Relaxed structures: amorphous Sb52Se48

A learned potential made each cell by melting and quenching, and DFT then relaxed it at 0 K.

A cell of the glass, with its volume free (Sb52Se48), relaxed in r2SCAN+rVV10:
100
Lattice="14.5318 0 0 0 14.5318 0 0 0 14.5318" pbc="T T T"
Se 1.854 0.562 0.893
Se 5.671 1.847 0.928
Se 13.639 6.763 1.107
Se 6.471 9.324 1.081
Se 10.329 9.713 1.196
Se 10.691 13.386 1.401
Sb 8.578 11.596 1.623
Sb 3.296 2.672 1.682
Se 5.425 5.668 1.733
Sb 8.211 4.359 1.999
Se 10.817 3.428 2.349
Se 9.155 6.774 2.285
Sb 14.45 12.605 2.335
Sb 3.006 10.406 2.412
Sb 7.158 0.934 2.882
Se 1.569 8.29 2.915
Se 0.353 3.792 3.039
Se 5.844 13.245 2.99
Sb 6.476 7.715 3.153
Sb 13.159 0.466 3.346
Se 12.756 10.977 3.596
Sb 12.977 5.442 3.888
Se 3.423 1.496 4.052
Se 8.697 10.781 4.09
Se 4.708 9.669 4.235
Sb 2.045 12.503 4.25
Sb 10.343 2.43 4.718
Sb 11.48 13.026 4.656
Se 4.094 5.909 4.783
Sb 5.928 2.698 4.885
Sb 1.517 2.933 5.237
Se 8.384 4.073 5.189
Sb 6.758 12.158 5.227
Sb 2.538 7.969 5.3
Se 0.083 0.745 5.5
Se 10.821 7.072 5.588
Se 0.255 6.367 5.726
Sb 0.378 10.757 5.834
Se 8.293 14.202 5.852
Se 12.306 3.7 6
Se 7.331 7.979 6.276
Se 4.215 13.586 6.841
Sb 4.43 4.553 7.033
Sb 13.237 12.968 7.004
Sb 13.414 8.135 7.146
Sb 9.438 9.364 7.062
Sb 6.286 0.863 7.195
Sb 10.781 5.438 7.515
Sb 2.547 0.918 7.64
Sb 5.722 9.531 7.74
Se 2.222 10.58 7.782
Se 11.691 0.902 8.035
Se 8.211 2.847 8.1
Se 7.715 11.064 8.244
Sb 7.058 5.387 8.276
Se 2.903 6.122 8.456
Se 11.466 11.577 8.465
Se 0.344 3.279 8.642
Se 12.856 6.312 8.892
Sb 10.016 13.748 8.854
Sb 1.038 8.649 9.077
Sb 0.923 13.617 9.217
Se 4.135 2.233 9.34
Se 9.935 8.155 9.352
Se 5.732 7.763 9.735
Sb 4.617 11.82 10.046
Sb 13.96 1.37 10.241
Sb 2.29 4.155 10.16
Se 6.686 13.321 10.542
Sb 7.54 2.342 10.562
Se 6.41 4.678 10.736
Sb 13.998 10.493 10.659
Sb 7.991 7.839 11.045
Se 10.053 2.715 11.115
Sb 3.004 14 11.179
Sb 0.397 6.172 11.916
Sb 10.512 13.918 11.867
Se 1.393 1.967 12.096
Se 1.706 10.327 12.067
Se 13.026 4.472 12.305
Se 7.684 10.208 12.263
Se 10.807 11.414 12.347
Sb 5.039 10.162 12.404
Sb 5.739 0.152 12.574
Se 11.194 7.631 12.706
Sb 13.621 8.686 12.941
Sb 13.344 13.982 12.867
Se 3.807 4.203 13.246
Sb 1.903 12.593 13.41
Sb 9.991 2.447 13.711
Sb 5.16 6.351 13.731
Se 8.332 4.41 13.897
Sb 8.432 14.494 13.869
Se 2.996 7.742 14
Sb 14.397 1.857 14.225
Sb 4.78 12.394 14.202
Sb 11.755 5.631 14.309
Sb 1.607 5.544 14.439
Sb 8.603 8.17 14.516
Sb 12.26 11.79 14.519

A cell of the glass, with its volume free (Sb52Se48), relaxed in r2SCAN+rVV10:
100
Lattice="14.6594 0 0 0 14.6594 0 0 0 14.6594" pbc="T T T"
Se 13.117 3.003 0.063
Se 6.868 13.51 0.08
Se 7.756 5.516 0.382
Sb 10.751 12.893 0.578
Se 14.343 6.912 0.655
Sb 1.409 8.992 0.652
Se 3.406 11.327 0.914
Sb 10.293 5.013 0.971
Se 3.55 7.542 1.087
Se 3.19 0.38 1.339
Se 1.944 3.98 1.327
Se 10.368 0.522 1.841
Sb 13.121 11.66 1.795
Se 0.061 13.671 1.763
Sb 11.001 7.779 1.887
Sb 14.577 2.508 2.127
Se 9.09 11.607 2.122
Se 6.349 2.18 2.295
Sb 4.819 9.549 2.286
Sb 7.659 13.766 2.549
Sb 0.913 6 2.723
Sb 2.433 12.984 2.729
Sb 7.027 4.714 2.764
Se 8.609 7.998 2.871
Sb 3.829 2.184 3.164
Se 13.421 4.516 3.327
Se 0.889 9.359 3.274
Se 9.441 4.113 3.438
Se 5.794 12.128 3.625
Se 11.881 12.777 4.488
Se 4.065 6.899 4.634
Se 11.914 8.966 4.606
Sb 3.11 9.351 4.652
Sb 9.398 9.586 4.828
Se 3.481 0.285 5.026
Sb 12.041 0.555 5.445
Se 5.325 3.685 5.683
Sb 8.585 13.185 5.748
Sb 11.353 4.781 5.883
Se 9.533 0.906 6.099
Sb 4.793 12.417 6.052
Se 1.637 3.339 6.161
Se 14.514 6.72 6.202
Sb 7.621 5.863 6.255
Se 6.023 10.047 6.569
Sb 12.531 11.479 6.767
Sb 3.801 2.054 6.926
Sb 11.996 7.458 6.945
Se 9.041 7.999 6.909
Se 0.559 11.403 6.925
Sb 3.833 5.943 7.068
Se 6.545 13.997 7.174
Se 9.291 4.301 7.451
Se 12.587 3.216 7.671
Se 9.564 11.661 7.676
Sb 12.82 14.111 8.013
Se 2.972 8.293 8.105
Se 6.155 6.272 8.343
Sb 0.409 2.935 8.412
Sb 0.549 7.555 8.52
Se 3.38 12.175 8.847
Sb 6.394 10.015 9.102
Sb 10.192 13.819 9.138
Sb 2.025 14.408 9.16
Sb 0.37 10.758 9.435
Se 1.337 5.139 9.599
Se 12.241 6.084 9.581
Se 12.4 10.278 9.58
Sb 9.026 9.352 10.042
Sb 7.266 2.434 10.127
Sb 10.858 2.285 10.166
Sb 4.424 3.078 10.223
Sb 5.6 12.524 10.299
Sb 9.836 5.04 10.812
Sb 14.541 13.355 10.761
Se 13.3 2.623 11.031
Sb 5.066 8.284 10.972
Sb 11.341 12.278 11.316
Sb 3.595 0.62 11.441
Sb 11.943 7.897 11.423
Se 7.461 0.307 11.593
Sb 8.571 11.512 11.873
Sb 7.731 7.576 11.96
Se 14.488 8.021 11.977
Se 7.69 3.926 12.196
Sb 0.328 5.465 12.163
Se 2.389 10.368 12.157
Sb 10.608 0.465 12.441
Sb 4.923 10.711 12.555
Se 2.765 6.172 12.698
Se 1.982 2.236 12.793
Se 11.289 5.646 12.909
Sb 4.019 3.904 12.994
Sb 13.416 0.99 13.067
Sb 1.229 12.472 13.229
Se 13.78 11.103 13.867
Sb 6.723 1.352 13.977
Sb 8.166 9.603 14.048
Se 10.734 9.25 14.339
Sb 9.51 2.082 14.523

A cell of the glass, with its volume free (Sb52Se48), relaxed in r2SCAN+rVV10:
100
Lattice="14.4722 0 0 0 14.4722 0 0 0 14.4722" pbc="T T T"
Sb 8.173 14.086 0.122
Se 8.895 2.166 0.299
Se 6.985 10.855 0.428
Sb 11.904 2.24 0.506
Sb 3.573 5.689 0.719
Sb 10.846 13.082 0.718
Se 0.163 2.471 0.998
Sb 1.82 10.346 1.497
Sb 13.841 11.851 1.491
Sb 9.172 9.561 1.6
Se 5.94 5.307 1.742
Sb 11.872 4.85 1.816
Sb 2.981 13.2 1.815
Se 11.756 8.389 2.517
Se 11.412 0.769 2.624
Se 5.434 12.944 2.618
Se 9.484 4.765 2.817
Se 9.728 11.85 2.807
Sb 4.979 9.297 2.889
Se 3.03 2.905 2.969
Se 6.469 2.022 3.093
Sb 0.964 8.083 3.107
Sb 14.134 0.28 3.296
Sb 0.973 4.37 3.635
Sb 7.5 7.985 3.608
Sb 12.454 10.528 3.762
Se 3.368 7.405 3.918
Sb 5.128 4.093 3.959
Se 2.138 13.676 4.178
Sb 5.302 0.22 4.633
Se 13.762 2.657 4.66
Sb 8.978 1.552 4.901
Se 0.204 9.576 5.053
Se 13.055 13.326 5.25
Sb 10.527 4.698 5.294
Sb 5.377 10.686 5.413
Se 7.872 9.798 5.567
Se 7.577 13.975 5.741
Se 10.021 7.234 5.786
Se 1.711 5.209 6.038
Se 8.246 3.77 6.179
Se 6.02 6.563 6.331
Se 11.045 1.168 6.622
Se 1.702 1.232 6.704
Sb 2.158 11.767 6.665
Se 4.954 2.677 6.788
Sb 12.175 8.112 7.04
Sb 4.392 8.469 6.994
Sb 10.993 10.782 7.032
Sb 0.441 3.404 7.496
Sb 14.413 13.582 7.481
Se 4.232 13.142 7.566
Sb 7.861 8.046 7.817
Se 11.472 4.573 8.234
Sb 4.224 4.787 8.204
Sb 1.547 7.976 8.419
Sb 3.691 1.086 8.508
Se 13.141 11.221 8.486
Sb 10.27 2.263 8.813
Se 5.843 9.246 9.028
Se 2.001 10.462 9.047
Se 6.773 0.584 9.069
Se 9.495 10.021 9.077
Sb 7.754 12.495 9.126
Se 2.183 3.568 9.534
Sb 6.665 4.328 9.741
Sb 9.922 6.035 9.749
Se 10.028 13.62 9.675
Se 14.045 6.683 9.755
Sb 12.933 1.639 9.963
Sb 11.794 8.207 9.956
Se 3.036 7.285 10.486
Se 1.616 13.758 10.55
Sb 3.946 12.568 10.832
Sb 11.722 11.783 10.88
Sb 6.456 1.872 11.298
Sb 1.317 5.608 11.628
Se 13.103 3.57 11.714
Se 7.463 12.11 11.691
Sb 5.841 6.142 11.805
Sb 10.533 4.314 12.025
Se 14.184 10.56 12.046
Se 8.568 8.338 12.116
Sb 12.418 14.279 12.148
Sb 9.14 1.142 12.346
Sb 6.405 9.874 12.582
Se 3.955 4.533 12.778
Sb 0.577 13.47 12.959
Sb 5.131 14.106 13.013
Sb 1.319 1.847 13.231
Se 7.66 4.837 13.167
Sb 2.114 9.137 13.291
Se 3.806 11.733 13.328
Se 10.552 10.913 13.542
Se 0.698 7.019 13.843
Sb 11.407 6.383 13.859
Sb 12.845 9.751 14.139
Sb 8.623 6.986 14.338
Se 3.598 1.225 14.442
Se 4.399 7.992 14.394

A cell of the glass, with its volume free (Sb52Se48), relaxed in r2SCAN+rVV10:
100
Lattice="14.4582 0 0 0 14.4582 0 0 0 14.4582" pbc="T T T"
Sb 8.71 7.299 0.313
Sb 1.933 9.065 0.29
Sb 12.391 10.062 0.331
Se 6.363 14.269 0.289
Se 12.619 2.916 0.356
Sb 0.04 13.41 0.812
Sb 4.502 7.931 0.903
Sb 8.718 11.6 0.928
Se 10.59 5.55 1.097
Sb 3.925 12.795 1.095
Se 11.026 12.801 1.24
Se 5.805 3.399 1.796
Se 9.708 9.251 1.815
Se 9.352 1.812 2.007
Se 7.025 6.559 2.249
Sb 2.762 2.314 2.263
Se 1.605 11.819 2.336
Se 5.077 9.969 2.457
Se 1.987 7.713 2.631
Sb 0.547 5.579 2.903
Sb 13.581 9.843 2.965
Sb 7.019 1.284 3.07
Se 0.417 1.384 3.129
Sb 9.266 4.183 3.526
Se 3.953 0.211 3.626
Sb 12.078 12.189 3.611
Sb 7.017 8.654 3.787
Sb 11.895 7.624 3.889
Se 2.629 4.329 4.034
Sb 11.36 1.051 4.139
Se 8.109 13.312 4.393
Sb 1.735 13.55 4.531
Se 11.494 3.581 4.792
Se 13.932 6.487 5.142
Se 5.015 7.644 5.139
Sb 9.95 10.892 5.149
Se 7.752 2.649 5.198
Sb 5.833 12.173 5.359
Sb 0.312 2.589 5.615
Se 8.737 6.392 5.558
Sb 6.34 5.531 5.939
Sb 1.113 9.549 5.88
Se 2.985 11.455 5.934
Se 13.245 0.485 6.106
Se 11.412 8.897 6.093
Sb 9.335 0.368 6.166
Sb 4.185 2.741 6.455
Se 2.171 1.124 6.833
Se 13.762 11.142 6.867
Se 2.3 6.076 7.019
Se 10.652 12.555 7.039
Sb 7.257 10.302 7.089
Se 5.945 1.371 7.893
Sb 4.93 13.459 7.974
Sb 4.889 8.877 8.074
Sb 0.907 12.791 8.127
Se 13.769 3.422 8.321
Sb 9.099 7.641 8.361
Sb 1.702 8.202 8.47
Sb 3.448 4.483 8.75
Sb 6.491 6.435 8.706
Sb 12.265 1.29 8.756
Sb 10.78 5.3 8.816
Se 9.055 3.368 8.883
Se 13.551 7.696 8.947
Sb 7.055 12.047 9.378
Sb 9.289 13.873 9.496
Se 11.538 10.751 9.801
Se 1.77 11.113 9.913
Se 13.712 13.923 9.893
Sb 0.827 4.539 10.138
Sb 6.911 3.875 10.311
Se 4.978 9.773 10.492
Se 8.878 8.773 10.772
Se 4.253 14.301 10.927
Sb 13.297 9.265 11
Se 7.883 0.597 11.444
Se 11.485 1.765 11.382
Sb 11.971 5.299 11.477
Se 3.608 6.387 11.525
Sb 6.498 7.854 11.505
Sb 10.941 12.558 11.556
Sb 2.184 12.945 11.857
Sb 1.417 2.515 12.056
Sb 6.3 13.096 12.165
Se 7.678 5.164 12.379
Sb 11.218 7.849 12.511
Se 4.703 2.629 12.668
Sb 1.131 7.043 12.795
Se 8.926 11.256 12.825
Sb 13.426 1.264 13.002
Se 3.655 11.314 13.278
Se 14.135 11.607 13.413
Sb 10.485 3.831 13.518
Sb 4.314 5.04 13.645
Se 6.387 9.113 13.822
Sb 6.881 2.384 14.08
Sb 1.536 4.48 14.202
Se 2.311 0.162 14.445
Se 13.216 7.513 14.398

A cell of the glass, with its volume free (Sb52Se48), relaxed in r2SCAN+rVV10:
100
Lattice="14.5851 0 0 0 14.5851 0 0 0 14.5851" pbc="T T T"
Sb 8.392 3.784 0.214
Sb 1.414 2.175 0.326
Se 0.369 12.962 0.306
Se 4.342 12.562 0.499
Se 7.02 7.092 0.645
Sb 5.473 10.173 0.612
Se 4.064 1.966 0.654
Sb 4.626 6.118 1.167
Sb 1.234 8.684 1.243
Se 9.257 1.598 1.29
Sb 8.281 10.389 1.487
Sb 11.698 2.816 1.564
Sb 11.483 8.002 1.762
Se 8.912 12.883 1.765
Se 13.796 4.897 2.069
Sb 0.409 11.239 2.336
Sb 12.153 10.639 2.619
Se 13.086 0.864 2.663
Sb 0.4 2.677 3.102
Se 8.935 5.761 3.137
Se 5.043 9.779 3.17
Sb 3.617 12.017 3.395
Se 5.756 13.581 3.424
Se 2.287 0.324 3.469
Sb 6.581 4.696 3.649
Sb 4.51 1.75 3.781
Sb 0.968 7.368 3.775
Sb 12.728 6.629 3.977
Se 3.193 4.163 4.103
Sb 10.016 12.942 4.191
Sb 9.218 8.948 4.43
Se 8.361 0.431 4.875
Se 11.081 2.884 4.929
Se 1.504 9.638 5.037
Se 14.294 13.139 4.98
Sb 5.341 6.922 5.145
Sb 9.662 5.152 5.585
Se 8.584 11.282 5.556
Sb 13.356 3.941 5.768
Se 11.313 8.417 5.797
Se 7.5 3.714 5.937
Sb 6.082 13.669 6.024
Se 3.569 12.192 6.09
Sb 1.859 14.272 6.073
Se 7.684 7.577 6.151
Sb 14.048 10.852 6.2
Se 4.747 1.334 6.4
Sb 2.786 4.156 6.682
Se 1.05 6.129 6.841
Sb 9.414 1.538 7.049
Se 0.013 1.983 7.033
Se 4.869 5.586 7.33
Se 11.26 14.261 7.397
Se 5.363 9.732 7.898
Sb 2.772 9.537 8.308
Sb 0.478 12.602 8.423
Sb 12.566 4.819 8.488
Se 11.37 10.835 8.608
Se 7.564 0.386 8.758
Se 9.135 5.68 8.868
Sb 11.218 7.401 8.866
Sb 6.955 7.2 9.041
Se 14.137 8.749 8.979
Sb 13.453 1.09 9.296
Sb 0.764 4.892 9.256
Sb 10.099 12.994 9.39
Sb 6.894 2.709 9.741
Sb 6.61 11.044 9.824
Se 2.465 11.613 9.834
Se 8.378 9.118 10.115
Se 3.115 7.757 10.169
Sb 13.391 11.011 10.201
Sb 11.134 3.048 10.264
Se 4.505 2.086 10.47
Sb 0.659 7.313 10.907
Se 0.386 2.408 11.065
Sb 4.824 14.141 11.135
Se 6.163 5.758 11.231
Se 11.816 13.717 11.218
Se 11.581 7.12 11.45
Sb 9.668 5.39 11.742
Se 5.126 10.619 11.825
Sb 8.243 2.101 12.331
Sb 13.081 3.8 12.303
Sb 3.009 4.942 12.279
Se 2.466 14.24 12.269
Sb 6.358 7.95 12.73
Se 8.208 12.866 12.654
Se 13.294 9.828 13.171
Sb 10.177 14.512 13.23
Sb 3.546 7.591 13.439
Sb 6.482 0.071 13.505
Sb 2.295 11.935 13.471
Sb 5.14 3.942 13.918
Se 12.841 1.801 13.951
Se 9.685 9.822 13.95
Se 10.637 5.024 14.279
Se 1.4 4.708 14.364
Sb 11.686 11.448 14.448
Sb 13.587 7.551 14.472
